Relaxed surfaces of Zn5Si5Sr7 (P-6m2)

Miller indices refer to the conventional cell with roughly a = 4.3 Å, c = 29.2 Å. A slab's termination, or an adsorbate's site, needn't be the most stable one. Unless it was free, the lattice is the bulk crystal's, which may come from another functional.

A (0001) slab (5 Si, 7 Sr and 5 Zn atoms), relaxed in r2SCAN+rVV10 with the first 12 atoms held:
17
Lattice="4.2616 0 0 -2.1308 3.6907 0 0 0 41.4007" pbc="T T F"
Sr 0 0 12.135
Zn 2.131 1.23 14.372
Si 0 2.46 14.378
Sr 0 0 16.622
Si 2.131 1.23 18.867
Zn 0 2.46 18.867
Sr 0 0 21.113
Zn 2.131 1.23 23.363
Si 0 2.46 23.357
Sr 0 0 25.599
Si 2.131 1.23 27.865
Zn 0 2.46 27.873
Sr 0 0 7.726
Si 2.131 1.23 9.843
Zn 0 2.46 9.83
Sr 0 0 30.053
Sr 2.131 1.23 33.729

A (10-13) slab (30 Si, 42 Sr and 30 Zn atoms), relaxed in r2SCAN+rVV10 with the first 42 atoms held:
102
Lattice="4.2616 0 0 0 63.3308 0 0 0 25.7732" pbc="T T F"
Sr 2.131 14.327 10.949
Sr 0 45.993 10.949
Zn 0 25.303 11.106
Zn 2.131 56.968 11.106
Sr 2.131 0.813 11.158
Zn 2.131 8.007 11.216
Sr 0 32.479 11.158
Zn 0 39.673 11.216
Sr 2.131 22.777 11.476
Zn 2.131 29.945 11.525
Sr 0 54.443 11.476
Zn 0 61.61 11.525
Zn 0 20.217 11.834
Zn 2.131 51.882 11.834
Si 0 7.57 12.366
Si 2.131 39.235 12.366
Sr 2.131 5.016 12.726
Si 0 29.515 12.678
Sr 0 36.682 12.726
Si 2.131 61.18 12.678
Si 2.131 19.794 12.989
Sr 2.131 26.981 13.045
Si 0 51.459 12.989
Sr 0 58.646 13.045
Si 0 2.485 13.095
Si 2.131 34.151 13.095
Sr 0 17.332 13.383
Si 0 24.448 13.413
Sr 2.131 48.997 13.383
Si 2.131 56.114 13.413
Zn 2.131 2.061 14.25
Zn 0 33.726 14.25
Sr 2.131 9.172 14.277
Sr 0 40.837 14.277
Sr 0 13.037 14.407
Sr 2.131 44.702 14.407
Zn 2.131 24.012 14.564
Sr 2.131 31.188 14.615
Zn 0 55.678 14.564
Sr 0 62.854 14.615
Zn 0 6.717 14.674
Zn 2.131 38.382 14.674
Sr 0 2.102 7.845
Zn 0 9.127 8.053
Sr 0 24.07 8.139
Zn 2.131 40.816 8.068
Sr 2.131 55.766 8.148
Zn 2.131 62.974 8.223
Zn 0 31.099 8.369
Zn 2.131 21.662 8.538
Zn 0 53.328 8.539
Si 2.131 8.84 8.879
Si 0 40.551 8.896
Si 2.131 30.667 9.176
Sr 2.131 37.768 9.157
Si 0 62.436 9.161
Sr 0 6.171 9.26
Si 0 21.013 9.448
Si 2.131 52.684 9.439
Sr 2.131 59.891 9.537
Si 2.131 3.756 9.593
Sr 0 28.14 9.552
Si 0 35.564 9.77
Sr 2.131 18.676 9.905
Si 2.131 25.696 9.901
Sr 0 50.345 9.904
Si 0 57.396 9.888
Zn 0 3.329 10.813
Zn 2.131 35.032 10.777
Sr 0 10.516 10.9
Sr 2.131 42.152 10.907
Sr 0 21.312 14.992
Zn 0 28.687 14.968
Sr 2.131 53.007 14.998
Zn 2.131 60.343 15.008
Zn 2.131 18.785 15.329
Zn 0 50.457 15.326
Si 2.131 6.323 15.869
Si 0 37.95 15.879
Si 0 59.853 16.004
Sr 0 3.844 16.189
Si 2.131 28.276 16.189
Sr 2.131 35.421 16.204
Si 0 18.227 16.347
Si 2.131 49.89 16.341
Sr 0 25.818 16.513
Si 2.131 1.353 16.599
Si 0 32.911 16.622
Sr 2.131 57.574 16.587
Si 2.131 23.248 16.9
Si 0 54.917 16.89
Sr 2.131 16.169 17.142
Sr 0 47.839 17.141
Zn 0 0.9 17.399
Zn 2.131 32.372 17.548
Sr 0 7.858 17.653
Zn 0 22.881 17.719
Sr 2.131 39.468 17.657
Zn 2.131 54.571 17.715
Sr 2.131 11.742 17.807
Sr 0 43.385 17.807
Sr 0 29.905 17.93

A (10-13) slab (15 Si, 21 Sr and 15 Zn atoms), relaxed in r2SCAN+rVV10 with the first 25 atoms held:
51
Lattice="4.2616 0 0 2.1308 31.6654 0 0 0 29.4909" pbc="T T F"
Si 2.131 6.279 12.308
Si 2.131 28.224 12.619
Sr 4.262 3.726 12.668
Si 4.262 18.504 12.93
Si 2.131 1.195 13.036
Sr 4.262 25.69 12.986
Sr 2.131 16.041 13.325
Si 2.131 23.158 13.354
Zn 4.262 0.771 14.191
Sr 4.262 7.881 14.219
Sr 2.131 11.746 14.348
Zn 4.262 22.722 14.505
Zn 2.131 5.426 14.615
Sr 4.262 29.898 14.557
Sr 2.131 20.197 14.875
Zn 2.131 27.364 14.924
Zn 4.262 17.636 15.233
Si 4.262 4.989 15.765
Sr 2.131 2.436 16.125
Si 4.262 26.934 16.077
Si 2.131 17.213 16.388
Sr 2.131 24.4 16.444
Si 2.131 31.57 16.494
Sr 4.262 14.751 16.782
Si 4.262 21.867 16.812
Zn 2.131 7.822 7.985
Si 4.262 7.557 8.821
Sr 2.131 4.778 9.042
Si 4.262 2.61 9.702
Zn 2.131 2.088 10.719
Sr 2.131 9.143 10.834
Sr 4.262 12.956 11.049
Zn 4.262 6.581 11.103
Sr 2.131 31.295 11.09
Zn 4.262 28.708 11.697
Zn 2.131 18.97 12.09
Zn 4.262 31.082 17.416
Sr 2.131 6.482 17.585
Sr 4.262 10.451 17.859
Zn 2.131 21.532 17.987
Sr 2.131 28.491 18.02
Sr 4.262 18.957 18.296
Zn 4.262 26.042 18.412
Zn 2.131 16.395 18.677
Si 2.131 25.52 19.419
Si 4.262 15.967 19.897
Sr 4.262 23.271 20.057
Sr 2.131 13.611 20.232
Si 2.131 20.649 20.316
Zn 4.262 20.134 21.237
Sr 2.131 17.689 21.618

A (10-12) slab (15 Si, 21 Sr and 15 Zn atoms), relaxed in r2SCAN+rVV10 with the first 28 atoms held:
51
Lattice="4.2616 0 0 0 30.5711 0 0 0 29.4028" pbc="T T F"
Si 0 3.168 11.934
Sr 0 13.8 12.044
Si 2.131 29.086 12.044
Zn 2.131 19.752 12.257
Sr 2.131 9.946 12.352
Sr 0 26.61 12.695
Zn 0 7.551 13.024
Zn 2.131 2.877 13.129
Si 2.131 24.135 13.347
Si 0 19.463 13.453
Sr 0 0.397 13.78
Sr 2.131 17.061 14.123
Si 2.131 7.247 14.216
Zn 2.131 28.492 14.431
Zn 0 23.832 14.54
Sr 0 4.751 14.863
Sr 2.131 21.365 15.194
Si 2.131 2.277 15.515
Sr 2.131 12.909 15.625
Si 0 28.195 15.625
Zn 0 18.861 15.838
Sr 0 9.055 15.934
Sr 2.131 25.719 16.277
Zn 2.131 6.66 16.606
Zn 0 1.986 16.711
Si 0 23.244 16.929
Si 2.131 18.572 17.034
Sr 2.131 30.077 17.361
Sr 0 6.386 7.757
Si 2.131 4.273 8.469
Zn 0 3.811 9.539
Zn 2.131 8.174 9.564
Sr 2.131 1.385 10.171
Si 0 8.238 10.613
Zn 0 29.472 11.05
Sr 2.131 5.619 11.355
Sr 0 22.272 11.757
Sr 0 16.098 17.676
Si 0 6.532 17.771
Zn 0 27.654 18.031
Zn 2.131 23.016 18.155
Sr 0 20.388 18.847
Si 2.131 27.278 19.082
Sr 0 11.938 19.284
Zn 2.131 17.881 19.415
Sr 2.131 7.698 19.555
Sr 0 25.094 19.937
Si 0 17.427 20.49
Si 2.131 22.48 20.538
Zn 0 22.235 21.396
Sr 2.131 15.521 21.47

A (11-24) slab (25 Si, 35 Sr and 25 Zn atoms), relaxed in r2SCAN+rVV10:
85
Lattice="7.3814 0 0 0 30.8667 0 0 0 25.6633" pbc="T T F"
Sr 0.061 18.016 7.484
Si 5.071 19.838 8.096
Si 2.437 4.27 8.194
Sr 3.504 26.864 8.184
Zn 2.773 19.757 8.388
Zn 4.538 3.387 8.514
Sr 7.072 5.381 8.556
Si 1.348 29.067 8.645
Sr 1.015 13.711 8.716
Sr 7.369 22.148 8.804
Zn 6.451 28.965 9.033
Zn 2.801 6.627 9.179
Sr 3.594 0.402 9.284
Si 5.002 7.635 9.319
Si 2.401 24.217 9.535
Sr 0.115 9.378 9.648
Sr 3.773 17.039 9.557
Zn 4.773 24.243 9.689
Si 6.19 2.628 10.042
Zn 1.292 2.894 9.954
Sr 0.03 26.243 10.137
Zn 6.136 19.207 10.182
Si 1.218 19.303 10.175
Sr 4.765 12.897 10.737
Si 4.843 28.517 10.75
Sr 3.721 21.469 10.849
Zn 2.343 28.49 10.769
Sr 3.774 4.727 11.144
Si 1.217 6.896 11.34
Zn 6.129 6.969 11.359
Sr 0.041 30.788 11.375
Si 6.184 23.549 11.549
Zn 1.267 23.583 11.608
Sr 7.362 16.514 11.695
Sr 3.614 8.938 11.784
Si 2.465 1.942 12
Zn 4.922 1.951 12.049
Zn 2.479 18.584 12.184
Si 4.946 18.571 12.176
Sr 3.643 25.795 12.255
Sr 0.011 4.183 12.76
Sr 1.066 12.491 12.832
Si 1.191 27.925 12.832
Zn 6.172 27.925 12.832
Sr 0.011 20.799 12.903
Sr 3.643 30.055 13.408
Zn 2.479 6.399 13.479
Si 4.946 6.412 13.487
Zn 4.922 23.032 13.614
Si 2.465 23.04 13.664
Sr 3.614 16.045 13.879
Sr 7.362 8.468 13.968
Zn 1.267 1.399 14.055
Si 6.184 1.434 14.114
Zn 6.129 18.014 14.305
Si 1.217 18.087 14.323
Sr 0.041 25.062 14.288
Sr 3.774 20.256 14.519
Sr 3.721 3.513 14.814
Sr 4.765 12.086 14.926
Si 4.843 27.332 14.914
Zn 2.343 27.359 14.894
Si 1.218 5.68 15.489
Zn 6.136 5.775 15.481
Sr 0.03 29.606 15.526
Si 6.19 22.355 15.621
Zn 1.292 22.089 15.71
Zn 4.773 0.74 15.974
Sr 0.115 15.605 16.015
Si 2.401 0.765 16.129
Sr 3.773 7.944 16.106
Si 5.002 17.348 16.344
Sr 3.594 24.581 16.38
Zn 2.801 18.356 16.484
Zn 6.451 26.884 16.63
Sr 7.369 2.835 16.86
Sr 1.015 11.272 16.947
Si 1.348 26.782 17.019
Sr 7.072 19.602 17.107
Zn 4.538 21.596 17.149
Zn 2.773 5.226 17.275
Si 2.437 20.712 17.469
Sr 3.504 28.986 17.48
Si 5.071 5.145 17.567
Sr 0.061 6.967 18.179

A (11-29) slab (30 Si, 42 Sr and 30 Zn atoms), relaxed in r2SCAN+rVV10 with the first 39 atoms held:
102
Lattice="7.3814 0 0 3.6907 35.3253 0 0 0 25.9363" pbc="T T F"
Sr 3.691 24.185 10.955
Si 6.151 32.155 11.032
Zn 8.612 32.16 11.035
Sr 7.381 4.751 11.078
Sr 1.23 8.987 11.279
Sr 7.381 13.222 11.48
Si 2.46 21.144 11.526
Zn 4.921 21.139 11.523
Sr 7.381 29.114 11.603
Si 1.23 1.773 11.69
Zn 6.151 1.779 11.694
Sr 3.691 18.104 12.098
Zn 6.151 26.071 12.174
Si 8.612 26.071 12.174
Sr 3.691 34.038 12.249
Zn 2.46 15.038 12.653
Si 4.921 15.044 12.657
Sr 7.381 23.029 12.744
Zn 4.921 31.003 12.825
Si 9.842 30.998 12.821
Sr 3.691 3.595 12.868
Sr 4.921 7.83 13.068
Sr 3.691 12.066 13.269
Si 6.151 19.987 13.315
Zn 8.612 19.982 13.312
Sr 3.691 27.957 13.393
Zn 2.46 0.623 13.484
Si 4.921 0.616 13.48
Sr 7.381 16.947 13.888
Si 4.921 24.914 13.963
Zn 9.842 24.914 13.963
Sr 7.381 32.881 14.039
Zn 6.151 13.881 14.443
Si 8.612 13.887 14.447
Sr 3.691 21.872 14.534
Si 6.151 29.841 14.611
Zn 8.612 29.847 14.614
Sr 7.381 2.438 14.657
Sr 1.23 6.673 14.858
Sr 8.513 11.549 7.818
Sr 7.392 16.076 7.885
Si 9.769 23.291 7.874
Si 1.261 4.006 8.04
Sr 7.567 31.461 8.101
Zn 4.655 23.181 8.24
Zn 6.383 3.85 8.373
Sr 3.695 20.283 8.439
Si 8.62 28.576 8.578
Sr 7.32 0.924 8.659
Sr 3.636 5.72 8.853
Sr 7.506 25.234 8.934
Zn 6.365 28.194 8.894
Si 4.939 17.4 9.121
Zn 2.546 17.4 9.175
Si 9.792 33.363 9.226
Zn 4.746 33.167 9.397
Sr 4.871 10.103 9.555
Sr 3.738 14.428 9.647
Zn 8.657 22.23 9.668
Zn 2.388 2.867 9.835
Si 6.213 22.288 9.777
Sr 3.65 30.172 9.78
Si 4.841 2.927 9.922
Sr 7.367 19.294 10.247
Zn 9.769 27.222 10.324
Si 4.846 27.231 10.401
Sr 7.389 35.192 10.419
Si 8.613 16.122 10.812
Zn 6.158 16.187 10.874
Sr 7.448 10.822 14.977
Zn 4.985 18.853 15.098
Sr 7.34 26.741 15.139
Si 2.512 18.83 15.16
Zn 9.848 34.788 15.269
Si 4.917 34.907 15.369
Sr 3.717 15.79 15.706
Si 8.539 23.738 15.733
Zn 6.077 23.752 15.819
Sr 3.668 31.661 15.877
Si 4.865 12.723 16.195
Zn 2.403 12.765 16.279
Si 9.892 28.674 16.343
Sr 3.719 1.18 16.439
Sr 7.363 20.812 16.37
Zn 4.958 28.732 16.455
Sr 4.902 5.484 16.61
Zn 8.456 17.817 16.748
Si 6.127 17.609 16.918
Zn 6.185 33.518 17.002
Si 8.591 33.56 16.999
Sr 3.707 9.917 17.181
Zn 2.684 22.783 17.243
Sr 3.794 25.742 17.191
Sr 7.335 14.707 17.461
Si 4.939 22.403 17.564
Zn 6.428 11.772 17.693
Sr 7.358 30.674 17.707
Zn 8.329 27.77 17.856
Si 1.292 11.568 18.045
Sr 3.915 19.522 18.047
Si 6.069 27.659 18.242
Sr 3.656 34.723 18.244

A (11-26) slab (30 Si, 42 Sr and 30 Zn atoms), relaxed in r2SCAN+rVV10:
102
Lattice="7.3814 0 0 0 32.3042 0 0 0 26.9616" pbc="T T F"
Sr 7.214 24.902 7.783
Sr 3.833 20.122 8.074
Si 4.969 5.24 8.154
Sr 7.379 15.819 8.152
Si 6.103 32.209 8.255
Zn 2.759 4.852 8.533
Si 5.016 26.947 8.463
Zn 0.975 32.028 8.628
Sr 0.092 6.821 8.692
Sr 0.981 11.358 8.655
Zn 2.735 26.866 8.778
Sr 3.81 1.892 8.937
Si 6.144 22.139 8.875
Zn 1.113 22.064 9.039
Si 4.931 17.347 9.163
Zn 2.541 17.387 9.198
Sr 7.227 29.16 9.162
Sr 3.747 24.076 9.679
Zn 6.076 4.179 10.021
Sr 7.366 19.279 10.005
Si 1.165 4.207 10.127
Sr 3.71 14.495 10.122
Zn 4.998 31.37 10.174
Si 2.55 31.426 10.254
Si 1.158 26.273 10.443
Sr 4.746 10.227 10.543
Zn 6.062 26.238 10.526
Si 2.519 21.302 10.844
Zn 4.98 21.301 10.908
Si 1.231 16.361 11.04
Sr 7.351 1.261 11.088
Sr 3.745 6.21 11.076
Zn 6.152 16.397 11.094
Sr 3.721 28.507 11.264
Sr 7.366 23.433 11.733
Zn 2.475 3.28 11.964
Si 4.901 3.256 11.999
Sr 7.355 13.575 12.128
Sr 3.728 18.469 12.057
Zn 1.239 30.564 12.094
Si 6.191 30.488 12.157
Sr 1.018 9.372 12.399
Zn 2.47 25.526 12.432
Si 4.897 25.507 12.532
Zn 1.243 20.543 12.848
Sr 7.337 5.257 12.879
Si 6.185 20.542 12.872
Sr 3.722 0.337 12.993
Zn 2.455 15.532 13.008
Si 4.914 15.527 13.013
Sr 0.011 27.639 13.252
Sr 3.701 22.633 13.709
Si 1.223 2.441 13.948
Zn 6.146 2.436 13.954
Sr 0.031 17.631 13.969
Sr 3.646 12.711 14.083
Si 2.495 29.73 14.09
Zn 4.933 29.729 14.113
Si 1.206 24.765 14.43
Zn 6.161 24.747 14.53
Sr 4.709 8.596 14.562
Sr 3.664 4.393 14.834
Si 2.501 19.785 14.804
Zn 4.93 19.708 14.867
Sr 0.037 31.803 14.905
Si 1.21 14.712 14.962
Zn 6.166 14.688 14.997
Sr 3.675 26.839 15.228
Sr 0.031 21.765 15.698
Zn 2.461 1.571 15.867
Si 4.921 1.607 15.922
Sr 0.054 11.758 15.886
Sr 3.66 16.707 15.873
Zn 1.289 28.971 16.053
Si 6.21 28.97 16.118
Sr 1.056 7.741 16.419
Zn 2.371 24.034 16.435
Si 4.849 23.999 16.519
Si 6.241 18.846 16.708
Sr 0.019 3.473 16.839
Si 4.856 13.761 16.835
Zn 1.307 18.902 16.787
Zn 2.385 13.789 16.941
Sr 3.675 30.993 16.957
Sr 0.056 26.196 17.283
Si 1.24 0.621 17.799
Zn 6.231 0.581 17.764
Sr 3.536 21.112 17.8
Zn 4.804 28.208 17.923
Sr 0.119 16.076 18.025
Si 2.454 28.133 18.087
Zn 6.426 23.406 18.184
Sr 4.672 6.61 18.307
Sr 3.783 11.147 18.27
Zn 4.666 18.244 18.333
Zn 6.449 13.116 18.428
Si 1.325 23.325 18.498
Si 2.412 18.063 18.707
Sr 3.688 2.149 18.809
Si 1.279 12.728 18.807
Sr 0.143 30.15 18.888
Sr 3.524 25.37 19.178

A (11-25) slab (30 Si, 42 Sr and 30 Zn atoms), relaxed in r2SCAN+rVV10 with the first 36 atoms held:
102
Lattice="7.3814 0 0 3.6907 31.5217 0 0 0 27.4661" pbc="T T F"
Sr 7.381 7.629 11.744
Sr 7.381 20.145 11.711
Zn 6.151 27.2 11.981
Si 8.612 27.2 11.981
Sr 3.691 15.25 12.217
Sr 3.691 2.735 12.251
Zn 4.921 22.249 12.467
Si 9.842 22.255 12.469
Sr 3.691 29.314 12.74
Zn 6.151 17.284 12.948
Si 1.23 4.868 13.017
Zn 6.151 4.875 13.019
Sr 4.921 11.08 12.983
Si 8.612 17.292 12.95
Sr 7.381 24.367 13.227
Si 6.151 31.426 13.498
Zn 8.612 31.432 13.5
Sr 3.691 6.909 13.75
Sr 3.691 19.424 13.716
Si 4.921 26.48 13.986
Zn 9.842 26.48 13.986
Sr 7.381 14.53 14.223
Sr 7.381 2.015 14.256
Si 6.151 21.535 14.474
Zn 8.612 21.529 14.472
Sr 7.381 28.594 14.745
Si 4.921 4.147 15.022
Zn 2.46 4.155 15.025
Sr 1.23 10.359 14.989
Zn 2.46 16.564 14.953
Si 4.921 16.571 14.956
Sr 3.691 23.647 15.233
Zn 4.921 30.711 15.506
Si 9.842 30.706 15.504
Sr 7.381 18.704 15.722
Sr 7.381 6.189 15.755
Sr 7.5 21.473 7.753
Si 8.721 28.858 7.99
Sr 3.686 17.135 8.097
Sr 3.465 4.096 8.302
Si 9.729 23.546 8.383
Zn 6.464 28.575 8.35
Sr 3.76 30.712 8.647
Zn 4.631 23.515 8.729
Si 1.313 6.293 8.963
Sr 4.807 12.647 9.029
Si 8.604 18.732 8.951
Zn 6.216 18.803 8.988
Sr 7.546 25.773 9.054
Zn 6.401 6.09 9.196
Si 2.375 1.418 9.477
Sr 3.674 8.256 9.591
Zn 4.721 1.228 9.658
Sr 3.641 20.754 9.678
Zn 9.817 27.977 9.931
Si 4.885 27.972 10.013
Sr 7.393 15.99 10.171
Sr 7.407 3.348 10.251
Si 6.21 22.96 10.423
Zn 8.671 22.923 10.459
Sr 7.395 30.042 10.827
Si 4.875 5.549 10.949
Si 4.919 17.941 10.922
Zn 2.408 5.57 11.024
Sr 8.576 11.737 11.019
Zn 2.455 17.968 10.955
Sr 3.663 25.162 11.192
Zn 1.266 0.611 11.503
Si 6.203 0.628 11.47
Zn 6.106 25.782 15.99
Si 8.554 25.763 16.025
Sr 3.748 13.704 16.088
Sr 3.714 1.228 16.268
Si 2.532 20.844 16.541
Zn 4.997 20.865 16.481
Sr 3.678 27.88 16.659
Si 8.571 15.816 16.907
Si 1.19 3.415 17.039
Zn 6.11 3.497 17.022
Sr 4.95 9.786 16.996
Zn 6.111 15.79 16.978
Sr 7.355 23.036 17.238
Si 6.186 29.957 17.479
Zn 8.629 29.947 17.554
Sr 3.751 5.658 17.732
Zn 10.055 25.185 17.815
Sr 3.85 18.029 17.865
Si 5.007 24.99 18.026
Zn 8.357 20.273 18.24
Sr 7.207 0.592 18.402
Sr 7.493 13.26 18.485
Zn 2.762 15.191 18.543
Si 6.077 20.196 18.547
Zn 2.748 2.898 18.756
Sr 7.316 27.212 18.842
Sr 1.18 8.897 18.942
Si 4.987 14.87 18.915
Si 5.026 2.924 19.1
Zn 4.609 29.34 19.144
Sr 3.912 22.282 19.18
Si 9.729 29.086 19.499
Sr 7.421 4.656 19.766

A (11-25) slab (30 Si, 42 Sr and 30 Zn atoms), relaxed in r2SCAN+rVV10 with the first 38 atoms held:
102
Lattice="7.3814 0 0 3.6907 31.5217 0 0 0 27.1962" pbc="T T F"
Sr 7.381 23.025 11.441
Sr 7.381 10.51 11.474
Zn 6.151 30.081 11.711
Si 8.612 30.081 11.711
Sr 3.691 18.131 11.947
Sr 3.691 5.616 11.981
Zn 4.921 25.13 12.197
Si 9.842 25.136 12.199
Sr 7.381 0.673 12.47
Si 1.23 7.748 12.747
Zn 6.151 7.756 12.749
Sr 4.921 13.96 12.714
Zn 6.151 20.165 12.678
Si 8.612 20.172 12.68
Sr 7.381 27.248 12.957
Si 2.46 2.785 13.228
Zn 4.921 2.791 13.23
Sr 3.691 22.305 13.446
Sr 3.691 9.79 13.48
Si 4.921 29.361 13.716
Zn 9.842 29.361 13.716
Sr 7.381 4.895 13.986
Sr 7.381 17.411 13.953
Si 6.151 24.416 14.204
Zn 8.612 24.41 14.202
Sr 7.381 31.474 14.475
Sr 8.612 13.24 14.719
Zn 2.46 19.445 14.683
Si 4.921 19.452 14.686
Zn 2.46 7.035 14.755
Si 4.921 7.028 14.752
Sr 3.691 26.528 14.963
Zn 1.23 2.07 15.236
Si 6.151 2.065 15.234
Sr 7.381 9.07 15.485
Sr 7.381 21.585 15.452
Zn 6.151 28.641 15.722
Si 8.612 28.641 15.722
Si 5.016 0.247 7.73
Sr 3.733 19.616 7.933
Sr 3.462 6.974 8.029
Zn 6.462 31.427 8.096
Si 9.791 26.531 8.202
Sr 7.466 2.058 8.374
Si 8.716 21.34 8.591
Zn 4.674 26.417 8.568
Si 1.309 9.167 8.695
Sr 4.866 15.378 8.758
Sr 7.505 28.574 8.755
Zn 6.399 8.962 8.923
Zn 6.441 21.376 8.938
Si 2.376 4.304 9.209
Sr 3.679 11.107 9.303
Sr 3.542 23.654 9.308
Zn 4.717 4.084 9.39
Zn 9.805 30.842 9.652
Si 4.879 30.872 9.758
Sr 7.407 6.224 9.982
Sr 7.436 18.628 9.976
Zn 8.646 25.824 10.154
Si 6.214 25.859 10.256
Sr 3.702 1.39 10.566
Si 4.877 8.429 10.681
Zn 9.8 20.793 10.673
Si 4.881 20.872 10.659
Zn 2.408 8.448 10.755
Sr 8.626 14.551 10.752
Sr 3.66 28.051 10.949
Zn 1.269 3.489 11.23
Si 6.205 3.514 11.203
Sr 3.716 4.102 15.999
Sr 3.719 16.641 15.962
Zn 4.977 23.742 16.187
Si 9.888 23.758 16.257
Sr 3.7 30.741 16.391
Sr 4.938 12.611 16.68
Zn 6.106 18.745 16.675
Si 8.579 18.773 16.742
Si 1.191 6.293 16.77
Zn 6.111 6.375 16.751
Sr 7.397 25.851 16.968
Si 2.503 1.308 17.21
Zn 4.948 1.294 17.282
Sr 3.745 8.528 17.47
Sr 3.752 21.007 17.481
Zn 10.088 28.033 17.545
Si 5.041 27.793 17.754
Sr 7.21 3.466 18.134
Sr 7.377 16.09 18.125
Zn 8.514 23.047 18.1
Si 6.156 22.971 18.231
Zn 2.749 5.767 18.487
Zn 2.737 18.242 18.482
Sr 7.336 30.067 18.556
Sr 8.561 11.8 18.674
Si 5.026 18.066 18.749
Si 5.029 5.797 18.831
Zn 0.929 0.69 18.871
Sr 3.925 25.055 18.916
Si 6.051 0.431 19.224
Sr 7.222 20.251 19.394
Sr 7.419 7.544 19.49

A (11-27) slab (30 Si, 42 Sr and 30 Zn atoms), relaxed in r2SCAN+rVV10 with the first 42 atoms held:
102
Lattice="7.3814 0 0 3.6907 33.2052 0 0 0 26.7095" pbc="T T F"
Zn 6.151 21.33 11.27
Si 8.612 21.337 11.273
Zn 4.921 26.317 11.392
Si 9.842 26.323 11.395
Zn 6.151 31.291 11.507
Si 8.612 31.291 11.507
Zn 1.23 3.059 11.623
Si 6.151 3.054 11.62
Zn 2.46 8.046 11.745
Si 4.921 8.039 11.742
Sr 7.381 18.442 12.202
Sr 3.691 23.362 12.291
Sr 7.381 28.328 12.403
Sr 7.381 0.092 12.516
Sr 8.612 14.21 12.459
Sr 3.691 5.057 12.628
Sr 7.381 9.977 12.716
Zn 2.46 20.373 13.173
Si 4.921 20.38 13.177
Si 6.151 25.366 13.298
Zn 8.612 25.36 13.296
Si 4.921 30.334 13.411
Zn 9.842 30.334 13.411
Si 2.46 2.097 13.524
Zn 4.921 2.102 13.527
Si 1.23 7.082 13.646
Zn 6.151 7.089 13.649
Sr 3.691 17.485 14.106
Sr 7.381 22.405 14.195
Sr 3.691 27.37 14.306
Sr 4.921 13.253 14.363
Sr 7.381 32.34 14.42
Sr 7.381 4.1 14.531
Sr 3.691 9.02 14.62
Zn 6.151 19.416 15.077
Si 8.612 19.423 15.081
Zn 4.921 24.403 15.199
Si 9.842 24.408 15.202
Zn 6.151 29.377 15.315
Si 8.612 29.377 15.315
Zn 1.23 1.145 15.431
Si 6.151 1.14 15.428
Si 8.675 32.96 7.631
Si 6.103 4.96 7.83
Si 4.985 10.267 8.026
Zn 6.412 32.963 8.037
Zn 0.973 4.731 8.194
Sr 7.38 20.891 8.346
Zn 2.774 9.838 8.365
Sr 7.222 1.833 8.462
Sr 3.786 25.268 8.528
Sr 3.789 6.872 8.63
Sr 7.506 11.784 8.642
Sr 7.301 30.108 8.572
Sr 8.505 16.311 8.724
Zn 2.518 22.438 9.433
Si 4.914 22.386 9.385
Si 6.066 27.29 9.444
Zn 9.792 32.143 9.541
Zn 4.974 4.004 9.679
Zn 8.403 27.132 9.669
Si 4.856 32.233 9.66
Si 2.528 4.061 9.81
Zn 6.094 9.065 9.811
Si 1.186 9.083 9.923
Sr 3.707 19.49 10.25
Sr 7.321 24.282 10.36
Sr 4.906 15.098 10.531
Sr 3.699 29.286 10.452
Sr 3.724 1.108 10.605
Sr 7.344 6.094 10.743
Sr 3.759 11.027 10.976
Zn 2.46 6.113 15.537
Si 4.923 6.167 15.602
Sr 7.447 16.436 15.873
Sr 3.648 21.381 16.085
Sr 8.599 12.352 16.279
Sr 7.37 26.407 16.265
Sr 3.733 31.445 16.358
Sr 3.648 3.125 16.473
Sr 7.412 7.955 16.585
Si 4.873 18.41 16.912
Zn 2.404 18.407 17.007
Si 6.214 23.439 17.047
Zn 10.031 28.57 17.057
Zn 4.772 0.229 17.205
Zn 8.66 23.525 17.158
Si 4.987 28.398 17.257
Si 2.416 0.116 17.37
Si 1.231 5.039 17.427
Zn 6.212 5.001 17.408
Sr 4.818 11.156 18.091
Sr 3.755 25.564 18.129
Sr 3.803 15.707 18.196
Sr 7.531 20.62 18.207
Sr 7.235 30.416 18.157
Sr 7.486 2.141 18.288
Sr 3.679 6.538 18.486
Zn 6.462 17.665 18.472
Zn 4.656 22.698 18.661
Si 8.678 17.261 18.822
Si 9.774 22.658 19.058
